Relaxed structures from a DFT study of these cases:
- a 2-atom Rh cluster on bare cubic TaN(100), distorted
- a single Rh adatom on bare cubic TaN(100), distorted
- a 3-atom Rh cluster on bare cubic TaN(100), distorted
- a 4-atom Rh cluster on bare cubic TaN(100), distorted
- a 5-atom Rh cluster on bare cubic TaN(100), distorted
- a 6-atom Rh cluster on bare cubic TaN(100), distorted

They can include metastable forms and reference structures, such as a clean host or a free molecule. Learned potentials proposed many of the starting structures, and made any amorphous part.

A slab (N48Rh3Ta48), relaxed in PBEsol with the first 32 atoms held:
99
Lattice="12.4087 0 0 0 12.4087 0 0 0 23.4" pbc="T T F"
N 0 0 2
N 3.102 0 2
N 6.204 0 2
N 9.307 0 2
Ta 1.551 1.551 2
Ta 4.653 1.551 2
Ta 7.755 1.551 2
Ta 10.858 1.551 2
N 0 3.102 2
N 3.102 3.102 2
N 6.204 3.102 2
N 9.307 3.102 2
Ta 1.551 4.653 2
Ta 4.653 4.653 2
Ta 7.755 4.653 2
Ta 10.858 4.653 2
N 0 6.204 2
N 3.102 6.204 2
N 6.204 6.204 2
N 9.307 6.204 2
Ta 1.551 7.755 2
Ta 4.653 7.755 2
Ta 7.755 7.755 2
Ta 10.858 7.755 2
N 0 9.306 2
N 3.102 9.306 2
N 6.204 9.306 2
N 9.307 9.306 2
Ta 1.551 10.858 2
Ta 4.653 10.858 2
Ta 7.755 10.858 2
Ta 10.858 10.858 2
N 4.673 1.378 4.112
N 10.863 1.386 4.124
N 1.539 1.714 4.134
N 7.744 1.714 4.114
Ta 6.052 3.102 4.149
Ta 12.264 3.102 4.142
N 1.539 4.489 4.133
N 7.744 4.49 4.114
N 4.672 4.826 4.112
N 10.863 4.818 4.123
Ta 0.158 6.229 4.112
Ta 6.372 6.206 4.142
N 4.664 7.579 4.103
N 7.75 7.932 4.096
Ta 6.052 9.306 4.148
Ta 12.248 9.307 4.085
N 7.749 10.681 4.097
N 4.665 11.034 4.103
Ta 0.159 12.384 4.11
Ta 6.372 12.407 4.143
Ta 2.971 0.001 4.201
Ta 3.212 3.102 4.193
Ta 9.418 3.102 4.196
Ta 2.97 6.203 4.2
Ta 9.195 6.213 4.183
N 10.873 7.6 4.202
N 1.552 7.92 4.175
Ta 3.219 9.307 4.181
Ta 9.45 9.307 4.179
N 1.553 10.694 4.177
N 10.873 11.013 4.202
Ta 9.196 12.4 4.183
N 12.352 0.146 6.205
Ta 4.618 1.574 6.199
Ta 7.804 1.575 6.202
Ta 10.765 1.642 6.23
Ta 4.618 4.63 6.199
Ta 7.804 4.629 6.202
Ta 10.764 4.561 6.229
N 12.353 6.054 6.208
Ta 4.631 7.761 6.192
Ta 7.789 7.766 6.186
N 0.086 9.307 6.182
Ta 7.79 10.847 6.186
Ta 4.63 10.852 6.192
Ta 1.641 1.515 6.256
Ta 1.641 4.689 6.254
Ta 1.699 7.731 6.342
Ta 1.698 10.885 6.344
N 6.225 -0.001 6.417
N 0.004 3.102 6.388
N 6.224 6.205 6.417
Ta 10.733 7.807 6.366
Ta 10.732 10.809 6.366
N 9.3 0.002 6.523
N 6.202 3.102 6.456
N 9.3 6.202 6.522
N 3.124 9.307 6.544
N 6.191 9.307 6.451
N 3.196 0.025 6.581
N 3.115 3.102 6.596
N 3.195 6.179 6.579
N 9.227 9.306 6.593
N 9.226 3.102 6.697
Rh 0.063 6.683 8.056
Rh 12.32 9.313 8.106
Rh 0.064 11.944 8.057

A slab (N48Rh3Ta48), relaxed in PBEsol with the first 32 atoms held:
99
Lattice="12.4087 0 0 0 12.4087 0 0 0 23.4" pbc="T T F"
N 0 0 2
N 3.102 0 2
N 6.204 0 2
N 9.307 0 2
Ta 1.551 1.551 2
Ta 4.653 1.551 2
Ta 7.755 1.551 2
Ta 10.858 1.551 2
N 0 3.102 2
N 3.102 3.102 2
N 6.204 3.102 2
N 9.307 3.102 2
Ta 1.551 4.653 2
Ta 4.653 4.653 2
Ta 7.755 4.653 2
Ta 10.858 4.653 2
N 0 6.204 2
N 3.102 6.204 2
N 6.204 6.204 2
N 9.307 6.204 2
Ta 1.551 7.755 2
Ta 4.653 7.755 2
Ta 7.755 7.755 2
Ta 10.858 7.755 2
N 0 9.306 2
N 3.102 9.306 2
N 6.204 9.306 2
N 9.307 9.306 2
Ta 1.551 10.858 2
Ta 4.653 10.858 2
Ta 7.755 10.858 2
Ta 10.858 10.858 2
Ta 2.936 0 4.084
N 10.846 1.374 4.095
N 7.768 1.729 4.104
Ta 3.275 3.075 4.108
Ta 9.47 3.103 4.139
N 1.559 4.483 4.125
N 7.774 4.481 4.113
N 4.638 4.818 4.124
N 10.853 4.816 4.113
Ta 2.945 6.204 4.14
Ta 9.16 6.204 4.148
N 4.638 7.589 4.123
N 10.851 7.593 4.113
N 1.56 7.926 4.125
N 7.774 7.926 4.113
Ta 3.274 9.332 4.11
Ta 9.47 9.306 4.139
N 7.766 10.677 4.104
N 10.848 11.034 4.094
Ta 9.153 12.407 4.143
Ta 0.144 0 4.179
Ta 6.32 0 4.191
N 4.655 1.382 4.183
N 1.573 1.707 4.205
Ta 6.071 3.102 4.2
Ta 12.303 3.09 4.194
Ta 0.116 6.204 4.204
Ta 6.311 6.204 4.205
Ta 6.071 9.305 4.2
Ta 12.303 9.318 4.193
N 1.573 10.701 4.205
N 4.655 11.025 4.181
N 3.183 0 6.179
Ta 7.722 1.529 6.19
Ta 10.894 1.561 6.182
N 3.061 3.249 6.2
Ta 4.743 4.644 6.246
Ta 1.461 4.741 6.235
Ta 7.717 4.692 6.199
Ta 10.911 4.662 6.199
Ta 1.461 7.669 6.235
Ta 7.715 7.714 6.2
Ta 10.911 7.747 6.199
Ta 4.742 7.76 6.243
N 3.066 9.156 6.203
Ta 10.892 10.847 6.182
Ta 7.723 10.878 6.19
Ta 4.796 1.561 6.346
Ta 4.796 10.846 6.343
N 9.297 0 6.434
Ta 1.421 1.51 6.365
N 9.321 3.102 6.41
N 3.107 6.203 6.394
N 9.309 6.204 6.45
N 9.32 9.306 6.41
Ta 1.42 10.903 6.365
N 12.406 3.11 6.537
N 12.406 9.3 6.535
N 6.226 -0.001 6.563
N 12.321 0 6.568
N 6.291 3.127 6.556
N 6.226 6.202 6.627
N 6.289 9.279 6.555
N 12.329 6.205 6.679
Rh 3.154 2.643 8.049
Rh 3.147 9.782 8.049
Rh 3.002 0.008 8.1

A slab (N48Rh3Ta48), relaxed in PBEsol with the first 32 atoms held:
99
Lattice="12.4087 0 0 0 12.4087 0 0 0 23.4" pbc="T T F"
N 0 0 2
N 3.102 0 2
N 6.204 0 2
N 9.307 0 2
Ta 1.551 1.551 2
Ta 4.653 1.551 2
Ta 7.755 1.551 2
Ta 10.858 1.551 2
N 0 3.102 2
N 3.102 3.102 2
N 6.204 3.102 2
N 9.307 3.102 2
Ta 1.551 4.653 2
Ta 4.653 4.653 2
Ta 7.755 4.653 2
Ta 10.858 4.653 2
N 0 6.204 2
N 3.102 6.204 2
N 6.204 6.204 2
N 9.307 6.204 2
Ta 1.551 7.755 2
Ta 4.653 7.755 2
Ta 7.755 7.755 2
Ta 10.858 7.755 2
N 0 9.306 2
N 3.102 9.306 2
N 6.204 9.306 2
N 9.307 9.306 2
Ta 1.551 10.858 2
Ta 4.653 10.858 2
Ta 7.755 10.858 2
Ta 10.858 10.858 2
Ta 2.931 0 4.123
Ta 9.146 0 4.129
N 4.63 1.379 4.109
N 10.832 1.394 4.116
N 1.553 1.725 4.109
N 7.767 1.717 4.103
Ta 3.255 3.109 4.143
N 1.562 4.494 4.127
N 10.839 4.825 4.118
Ta 2.967 6.205 4.115
Ta 6.343 6.204 4.069
Ta 9.11 6.204 4.1
N 10.839 7.584 4.118
N 1.562 7.915 4.127
Ta 3.255 9.299 4.143
N 1.554 10.684 4.109
N 7.768 10.691 4.103
N 4.629 11.029 4.109
N 10.832 11.015 4.116
Ta 0.11 0 4.196
Ta 6.318 0 4.191
Ta 6.084 3.114 4.211
Ta 9.439 3.119 4.156
Ta 12.286 3.112 4.207
N 7.741 4.511 4.24
N 4.649 4.809 4.203
Ta 0.105 6.204 4.179
N 4.649 7.599 4.203
N 7.741 7.897 4.239
Ta 6.085 9.295 4.211
Ta 9.439 9.289 4.155
Ta 12.286 9.297 4.207
Ta 1.468 1.524 6.194
Ta 7.685 1.53 6.195
Ta 4.708 1.602 6.199
Ta 10.911 1.584 6.208
Ta 1.432 4.641 6.236
Ta 10.938 4.606 6.234
N 2.945 6.203 6.235
N 6.21 6.204 6.203
N 9.432 6.205 6.173
Ta 1.433 7.766 6.236
Ta 10.939 7.802 6.234
Ta 4.708 10.807 6.199
Ta 10.912 10.824 6.208
Ta 1.468 10.884 6.194
Ta 7.686 10.879 6.194
N 3.092 0 6.381
N 9.281 0 6.404
N 3.075 3.077 6.398
N 9.31 3.075 6.437
Ta 4.711 4.546 6.353
Ta 7.686 4.524 6.414
Ta 4.713 7.864 6.354
Ta 7.688 7.884 6.413
N 3.076 9.331 6.397
N 9.31 9.334 6.436
N 12.375 6.204 6.547
N 6.165 0 6.56
N 12.363 0 6.589
N 6.216 3.045 6.637
N 6.218 9.364 6.636
N 0.015 3.048 6.659
N 0.016 9.36 6.659
Rh 8.901 6.204 8.043
Rh 3.608 6.206 8.069
Rh 6.266 6.205 8.14

A slab (N48Rh3Ta48), relaxed in PBEsol with the first 32 atoms held:
99
Lattice="12.4087 0 0 0 12.4087 0 0 0 23.4" pbc="T T F"
N 0 0 2
N 3.102 0 2
N 6.204 0 2
N 9.307 0 2
Ta 1.551 1.551 2
Ta 4.653 1.551 2
Ta 7.755 1.551 2
Ta 10.858 1.551 2
N 0 3.102 2
N 3.102 3.102 2
N 6.204 3.102 2
N 9.307 3.102 2
Ta 1.551 4.653 2
Ta 4.653 4.653 2
Ta 7.755 4.653 2
Ta 10.858 4.653 2
N 0 6.204 2
N 3.102 6.204 2
N 6.204 6.204 2
N 9.307 6.204 2
Ta 1.551 7.755 2
Ta 4.653 7.755 2
Ta 7.755 7.755 2
Ta 10.858 7.755 2
N 0 9.306 2
N 3.102 9.306 2
N 6.204 9.306 2
N 9.307 9.306 2
Ta 1.551 10.858 2
Ta 4.653 10.858 2
Ta 7.755 10.858 2
Ta 10.858 10.858 2
Ta 6.373 0.007 4.124
N 4.682 1.382 4.109
N 10.876 1.386 4.121
N 1.531 1.71 4.11
N 7.754 1.731 4.115
N 1.547 4.476 4.109
N 4.638 4.817 4.141
N 10.862 4.83 4.112
Ta 0.153 6.201 4.145
Ta 6.352 6.202 4.084
Ta 9.136 6.19 4.091
N 10.858 7.587 4.097
N 1.551 7.932 4.105
Ta 6.045 9.251 4.111
N 1.561 10.68 4.113
N 7.739 10.685 4.108
N 4.7 11.008 4.128
N 10.864 11.022 4.122
Ta 0.161 12.397 4.128
Ta 9.193 0.007 4.193
Ta 3.222 3.092 4.202
Ta 6.059 3.12 4.155
Ta 9.418 3.127 4.222
Ta 12.256 3.105 4.16
N 7.743 4.508 4.237
Ta 2.968 6.192 4.174
N 4.636 7.571 4.184
N 7.766 7.895 4.21
Ta 3.253 9.297 4.224
Ta 9.425 9.296 4.214
Ta 12.274 9.309 4.163
Ta 2.997 12.397 4.184
Ta 1.612 1.542 6.195
Ta 7.84 1.506 6.204
Ta 4.598 1.59 6.199
Ta 10.814 1.603 6.211
Ta 1.579 4.62 6.196
Ta 10.832 4.596 6.219
N 6.171 6.205 6.18
N 9.42 6.227 6.233
Ta 1.544 7.775 6.19
Ta 10.869 7.84 6.207
N 6.293 9.46 6.237
Ta 10.83 10.846 6.208
Ta 1.599 10.852 6.196
Ta 7.859 10.963 6.209
Ta 4.57 4.559 6.288
Ta 4.571 10.762 6.256
N 0.022 0.011 6.404
N 6.219 0.01 6.377
N 6.205 3.032 6.448
Ta 7.718 4.522 6.406
N 0.005 6.192 6.404
Ta 4.48 7.703 6.351
Ta 7.839 7.863 6.399
N 0.013 3.078 6.48
N 3.048 6.179 6.511
N 0.012 9.354 6.502
N 3.13 12.396 6.545
N 9.391 0.035 6.614
N 3.056 3.072 6.65
N 9.293 3.085 6.592
N 3.021 9.299 6.604
N 9.326 9.365 6.556
Rh 6.053 5.997 8.102
Rh 8.731 6.182 8.098
Rh 6.081 8.719 8.073

A slab (N48Rh3Ta48, net moment 0.1 μB), relaxed in r2SCAN+rVV10 with the first 32 atoms held:
99
Lattice="12.4087 0 0 0 12.4087 0 0 0 23.4" pbc="T T F"
N 0 0 2
N 3.102 0 2
N 6.204 0 2
N 9.307 0 2
Ta 1.551 1.551 2
Ta 4.653 1.551 2
Ta 7.755 1.551 2
Ta 10.858 1.551 2
N 0 3.102 2
N 3.102 3.102 2
N 6.204 3.102 2
N 9.307 3.102 2
Ta 1.551 4.653 2
Ta 4.653 4.653 2
Ta 7.755 4.653 2
Ta 10.858 4.653 2
N 0 6.204 2
N 3.102 6.204 2
N 6.204 6.204 2
N 9.307 6.204 2
Ta 1.551 7.755 2
Ta 4.653 7.755 2
Ta 7.755 7.755 2
Ta 10.858 7.755 2
N 0 9.306 2
N 3.102 9.306 2
N 6.204 9.306 2
N 9.307 9.306 2
Ta 1.551 10.858 2
Ta 4.653 10.858 2
Ta 7.755 10.858 2
Ta 10.858 10.858 2
Ta 2.917 0.012 4.106
Ta 9.148 0.019 4.127
N 10.856 1.372 4.116
N 7.765 1.759 4.106
Ta 3.311 3.065 4.107
Ta 9.475 3.107 4.126
N 1.577 4.464 4.142
N 7.787 4.499 4.143
N 4.596 4.833 4.111
N 10.861 4.823 4.131
Ta 2.901 6.211 4.136
Ta 9.165 6.22 4.11
N 4.609 7.595 4.115
N 7.768 7.93 4.132
N 1.575 7.961 4.119
Ta 9.467 9.296 4.125
Ta 3.312 9.362 4.116
N 7.782 10.684 4.132
N 10.834 11.044 4.094
Ta 0.181 12.405 4.115
Ta 6.325 0.013 4.233
N 4.664 1.376 4.23
Ta 6.056 3.119 4.199
Ta 0.136 6.208 4.247
Ta 6.287 6.205 4.233
N 10.871 7.597 4.16
Ta 6.061 9.318 4.21
N 4.667 11.065 4.162
N 1.582 1.713 4.26
Ta 12.32 3.083 4.254
Ta 12.321 9.335 4.258
N 1.597 10.702 4.286
Ta 7.706 1.466 6.196
Ta 10.938 1.628 6.201
N 3.079 3.224 6.198
Ta 10.944 4.588 6.221
Ta 7.651 4.734 6.238
Ta 7.642 7.638 6.238
Ta 1.479 7.681 6.236
Ta 10.943 7.809 6.234
N 3.099 9.149 6.222
Ta 10.943 10.761 6.186
Ta 7.706 10.909 6.21
N 3.174 12.402 6.212
Ta 1.473 4.705 6.257
Ta 4.763 4.72 6.253
Ta 4.758 7.667 6.251
Ta 4.802 10.85 6.329
Ta 4.804 1.508 6.383
Ta 1.446 1.615 6.436
N 9.313 3.102 6.383
N 3.09 6.194 6.41
N 9.311 6.198 6.378
N 9.315 9.301 6.383
Ta 1.446 10.813 6.425
N 9.328 12.402 6.386
N 12.379 12.406 6.449
N 6.286 3.112 6.54
N 6.291 9.263 6.556
N 0.017 3.131 6.701
N 12.316 6.201 6.674
N 0.035 9.27 6.684
N 6.22 12.391 6.678
N 6.226 6.188 6.898
Rh 2.92 0.049 8.144
Rh 3.199 2.707 8.089
Rh 3.188 9.796 8.091

A slab (N48Rh3Ta48, net moment 0.2 μB), relaxed in RPBE with the first 32 atoms held:
99
Lattice="12.4087 0 0 0 12.4087 0 0 0 23.4" pbc="T T F"
N 0 0 2
N 3.102 0 2
N 6.204 0 2
N 9.307 0 2
Ta 1.551 1.551 2
Ta 4.653 1.551 2
Ta 7.755 1.551 2
Ta 10.858 1.551 2
N 0 3.102 2
N 3.102 3.102 2
N 6.204 3.102 2
N 9.307 3.102 2
Ta 1.551 4.653 2
Ta 4.653 4.653 2
Ta 7.755 4.653 2
Ta 10.858 4.653 2
N 0 6.204 2
N 3.102 6.204 2
N 6.204 6.204 2
N 9.307 6.204 2
Ta 1.551 7.755 2
Ta 4.653 7.755 2
Ta 7.755 7.755 2
Ta 10.858 7.755 2
N 0 9.306 2
N 3.102 9.306 2
N 6.204 9.306 2
N 9.307 9.306 2
Ta 1.551 10.858 2
Ta 4.653 10.858 2
Ta 7.755 10.858 2
Ta 10.858 10.858 2
Ta 0.258 0 4.131
Ta 3.11 -0.001 4.118
Ta 5.952 0 4.13
N 7.749 4.473 4.135
N 10.854 4.48 4.13
N 4.59 4.646 4.144
N 4.596 7.761 4.141
N 7.73 7.938 4.14
N 10.874 7.932 4.136
N 7.588 1.457 4.206
N 11.018 1.46 4.2
Ta 0.215 2.913 4.194
Ta 5.997 2.918 4.192
Ta 9.3 2.922 4.198
N 1.62 4.572 4.159
Ta 6.267 6.202 4.234
Ta 9.305 6.213 4.196
Ta 12.382 6.202 4.223
N 1.611 7.833 4.153
Ta 0.216 9.505 4.191
Ta 5.994 9.498 4.188
Ta 9.299 9.459 4.203
N 11.006 10.95 4.193
N 7.6 10.952 4.196
Ta 9.309 0.007 4.273
Ta 3.122 2.891 4.25
Ta 3.04 6.202 4.333
Ta 3.12 9.514 4.271
N 1.661 1.428 4.959
N 4.562 1.421 4.97
N 1.661 10.988 4.965
N 4.562 10.993 4.976
Ta 7.657 4.784 6.304
Ta 10.977 4.793 6.302
Ta 7.66 7.628 6.305
Ta 10.972 7.618 6.303
Ta 10.754 10.959 6.346
Ta 7.855 1.437 6.36
Ta 10.756 1.44 6.355
Ta 1.46 4.791 6.383
Ta 4.75 4.792 6.356
Ta 1.46 7.617 6.377
Ta 4.749 7.616 6.353
N 3.106 9.084 6.441
Ta 7.859 10.96 6.351
N 6.239 3.082 6.519
N 9.307 3.085 6.466
N 12.377 3.076 6.512
N 3.108 3.303 6.459
N 6.236 9.333 6.521
N 9.309 9.309 6.481
N 12.38 9.338 6.513
N 9.312 6.201 6.554
N 3.107 6.202 6.659
N 3.107 0.002 6.858
N 6.257 0.004 6.987
N 12.358 0.004 6.963
Ta 1.516 1.523 6.973
Ta 4.69 1.526 6.983
Ta 1.498 10.912 6.975
Ta 4.713 10.911 6.985
N 9.308 0 7.122
N 6.283 6.203 7.126
N 12.344 6.203 7.149
Rh 3.094 2.86 8.517
Rh 3.098 9.564 8.49
Rh 3.101 0.002 8.834

A slab (N48Rh4Ta48), relaxed in PBEsol with the first 32 atoms held:
100
Lattice="12.4087 0 0 0 12.4087 0 0 0 23.4" pbc="T T F"
N 0 0 2
N 3.102 0 2
N 6.204 0 2
N 9.307 0 2
Ta 1.551 1.551 2
Ta 4.653 1.551 2
Ta 7.755 1.551 2
Ta 10.858 1.551 2
N 0 3.102 2
N 3.102 3.102 2
N 6.204 3.102 2
N 9.307 3.102 2
Ta 1.551 4.653 2
Ta 4.653 4.653 2
Ta 7.755 4.653 2
Ta 10.858 4.653 2
N 0 6.204 2
N 3.102 6.204 2
N 6.204 6.204 2
N 9.307 6.204 2
Ta 1.551 7.755 2
Ta 4.653 7.755 2
Ta 7.755 7.755 2
Ta 10.858 7.755 2
N 0 9.306 2
N 3.102 9.306 2
N 6.204 9.306 2
N 9.307 9.306 2
Ta 1.551 10.858 2
Ta 4.653 10.858 2
Ta 7.755 10.858 2
Ta 10.858 10.858 2
Ta 6.388 6.204 4.035
N 4.643 1.376 4.099
N 10.834 1.405 4.117
N 1.554 1.723 4.106
N 7.768 1.716 4.104
Ta 3.272 3.1 4.148
Ta 6.066 3.101 4.149
N 1.576 4.489 4.116
N 10.859 4.826 4.124
Ta 2.987 6.204 4.145
Ta 9.15 6.204 4.116
N 10.859 7.582 4.124
N 1.576 7.92 4.116
Ta 3.273 9.308 4.148
Ta 6.066 9.308 4.148
N 1.554 10.686 4.106
N 7.768 10.692 4.104
N 4.643 11.033 4.098
N 10.834 11.004 4.117
Ta 0.105 0 4.18
Ta 2.937 0 4.151
Ta 6.322 0 4.212
Ta 9.167 0 4.162
Ta 9.439 3.123 4.156
Ta 12.285 3.11 4.194
N 7.754 4.508 4.196
N 4.661 4.802 4.176
Ta 0.136 6.204 4.206
N 4.66 7.606 4.176
N 7.754 7.901 4.196
Ta 9.439 9.285 4.156
Ta 12.284 9.298 4.194
N 6.204 6.204 6.07
Ta 1.498 1.523 6.2
Ta 4.683 1.522 6.189
Ta 7.722 1.474 6.2
Ta 10.925 1.562 6.212
Ta 10.916 4.603 6.229
Ta 1.452 4.655 6.227
Ta 1.452 7.753 6.227
Ta 10.916 7.805 6.229
Ta 10.925 10.846 6.212
Ta 1.498 10.885 6.2
Ta 4.683 10.886 6.189
Ta 7.723 10.934 6.2
N 9.395 6.204 6.302
N 6.206 3.03 6.447
N 3.107 3.087 6.393
N 9.292 3.09 6.403
Ta 4.711 4.636 6.442
N 2.981 6.204 6.382
Ta 4.711 7.772 6.441
N 3.107 9.321 6.393
N 9.292 9.319 6.403
N 6.206 9.379 6.447
N 3.08 0 6.48
N 9.328 0 6.466
Ta 7.657 4.639 6.492
Ta 7.657 7.77 6.491
N 6.186 0 6.621
N 12.396 0 6.622
N 0.023 3.063 6.622
N 12.375 6.204 6.568
N 0.023 9.345 6.621
Rh 3.939 6.204 8.243
Rh 8.603 6.204 8.214
Rh 6.252 4.93 8.588
Rh 6.252 7.479 8.587

A slab (N48Rh4Ta48), relaxed in PBEsol with the first 32 atoms held:
100
Lattice="12.4087 0 0 0 12.4087 0 0 0 23.4" pbc="T T F"
N 0 0 2
N 3.102 0 2
N 6.204 0 2
N 9.307 0 2
Ta 1.551 1.551 2
Ta 4.653 1.551 2
Ta 7.755 1.551 2
Ta 10.858 1.551 2
N 0 3.102 2
N 3.102 3.102 2
N 6.204 3.102 2
N 9.307 3.102 2
Ta 1.551 4.653 2
Ta 4.653 4.653 2
Ta 7.755 4.653 2
Ta 10.858 4.653 2
N 0 6.204 2
N 3.102 6.204 2
N 6.204 6.204 2
N 9.307 6.204 2
Ta 1.551 7.755 2
Ta 4.653 7.755 2
Ta 7.755 7.755 2
Ta 10.858 7.755 2
N 0 9.306 2
N 3.102 9.306 2
N 6.204 9.306 2
N 9.307 9.306 2
Ta 1.551 10.858 2
Ta 4.653 10.858 2
Ta 7.755 10.858 2
Ta 10.858 10.858 2
Ta 3.277 3.102 4.039
Ta 2.951 0.001 4.136
N 10.873 1.389 4.117
N 7.742 1.727 4.124
Ta 6.031 3.102 4.11
Ta 12.296 3.102 4.145
N 7.742 4.477 4.124
N 10.873 4.815 4.116
Ta 2.951 6.203 4.136
N 4.655 7.591 4.102
N 10.843 7.584 4.104
N 1.557 7.925 4.091
N 7.747 7.9 4.109
N 1.557 10.688 4.091
N 7.747 10.713 4.11
N 4.655 11.022 4.102
N 10.842 11.028 4.104
Ta 0.155 0.002 4.159
Ta 6.331 0.023 4.172
Ta 9.16 0.008 4.18
N 4.643 1.404 4.201
N 1.548 1.697 4.182
Ta 9.432 3.102 4.217
N 1.549 4.507 4.182
N 4.643 4.799 4.201
Ta 0.155 6.202 4.159
Ta 6.332 6.18 4.172
Ta 9.16 6.196 4.18
Ta 3.239 9.306 4.177
Ta 6.076 9.306 4.197
Ta 9.427 9.306 4.179
Ta 12.268 9.306 4.178
N 3.094 3.102 6.072
Ta 7.795 1.53 6.23
Ta 10.758 1.582 6.229
Ta 10.758 4.621 6.229
Ta 7.795 4.674 6.23
Ta 1.504 7.786 6.183
Ta 4.7 7.833 6.202
Ta 7.751 7.773 6.205
Ta 10.864 7.804 6.201
Ta 1.503 10.826 6.183
Ta 4.7 10.78 6.202
Ta 7.751 10.839 6.205
Ta 10.864 10.809 6.201
N 6.261 3.102 6.305
N 6.184 0.004 6.439
N 12.391 0.003 6.425
Ta 1.596 1.529 6.445
N 12.295 3.102 6.388
Ta 1.596 4.675 6.445
N 6.184 6.2 6.438
N 12.391 6.201 6.425
N 3.091 6.299 6.391
N 3.091 12.314 6.39
Ta 4.547 1.532 6.502
Ta 4.546 4.671 6.502
N 9.312 6.26 6.525
N 3.104 9.306 6.505
N 9.312 12.353 6.525
N 9.261 3.102 6.583
N 6.24 9.306 6.595
N 9.305 9.306 6.559
N 12.396 9.306 6.594
Rh 0.817 3.102 8.248
Rh 5.511 3.102 8.22
Rh 3.145 1.824 8.581
Rh 3.145 4.38 8.581

A slab (N48Rh4Ta48), relaxed in PBEsol with the first 32 atoms held:
100
Lattice="12.4087 0 0 0 12.4087 0 0 0 23.4" pbc="T T F"
N 0 0 2
N 3.102 0 2
N 6.204 0 2
N 9.307 0 2
Ta 1.551 1.551 2
Ta 4.653 1.551 2
Ta 7.755 1.551 2
Ta 10.858 1.551 2
N 0 3.102 2
N 3.102 3.102 2
N 6.204 3.102 2
N 9.307 3.102 2
Ta 1.551 4.653 2
Ta 4.653 4.653 2
Ta 7.755 4.653 2
Ta 10.858 4.653 2
N 0 6.204 2
N 3.102 6.204 2
N 6.204 6.204 2
N 9.307 6.204 2
Ta 1.551 7.755 2
Ta 4.653 7.755 2
Ta 7.755 7.755 2
Ta 10.858 7.755 2
N 0 9.306 2
N 3.102 9.306 2
N 6.204 9.306 2
N 9.307 9.306 2
Ta 1.551 10.858 2
Ta 4.653 10.858 2
Ta 7.755 10.858 2
Ta 10.858 10.858 2
Ta 3.273 9.306 4.045
Ta 0.156 0.012 4.147
N 4.647 1.376 4.119
N 10.838 1.386 4.108
N 1.576 1.727 4.105
N 7.736 1.702 4.112
N 1.574 4.476 4.103
N 7.734 4.502 4.113
N 4.649 4.828 4.117
N 10.843 4.818 4.109
Ta 0.158 6.195 4.148
Ta 2.935 6.217 4.133
N 10.872 7.579 4.098
N 7.751 7.932 4.09
Ta 6.036 9.305 4.106
N 7.747 10.679 4.09
N 10.873 11.034 4.097
Ta 2.935 12.394 4.129
Ta 9.16 0.003 4.172
Ta 3.261 3.102 4.186
Ta 6.067 3.101 4.2
Ta 9.424 3.103 4.181
Ta 12.295 3.101 4.198
Ta 6.311 6.227 4.179
Ta 9.162 6.198 4.173
N 4.63 7.602 4.2
N 1.541 7.902 4.196
Ta 9.441 9.306 4.195
Ta 12.291 9.306 4.159
N 1.539 10.713 4.197
N 4.632 11.009 4.201
Ta 6.312 12.387 4.178
N 3.067 9.312 6.071
Ta 1.466 1.588 6.212
Ta 4.707 1.619 6.229
Ta 7.729 1.557 6.203
Ta 10.862 1.61 6.205
Ta 1.469 4.615 6.21
Ta 4.704 4.58 6.226
Ta 7.73 4.647 6.204
Ta 10.863 4.595 6.206
Ta 7.785 7.706 6.18
Ta 10.791 7.779 6.186
Ta 10.792 10.831 6.186
Ta 7.784 10.904 6.179
N 3.082 0.112 6.325
N 3.082 6.092 6.338
N 6.278 9.306 6.348
N 12.377 6.223 6.422
N 12.375 12.389 6.415
N 9.315 0.034 6.509
N 3.099 3.099 6.469
N 9.289 3.102 6.536
N 6.198 6.225 6.475
N 9.315 6.169 6.511
Ta 1.492 7.831 6.476
Ta 4.663 7.827 6.464
N 9.262 9.306 6.535
N 12.302 9.306 6.458
Ta 1.493 10.78 6.483
Ta 4.661 10.787 6.471
N 6.201 12.386 6.474
N 6.254 3.102 6.617
N 12.364 3.103 6.647
Rh 3.088 6.991 8.22
Rh 3.085 11.663 8.213
Rh 1.813 9.321 8.584
Rh 4.375 9.323 8.573
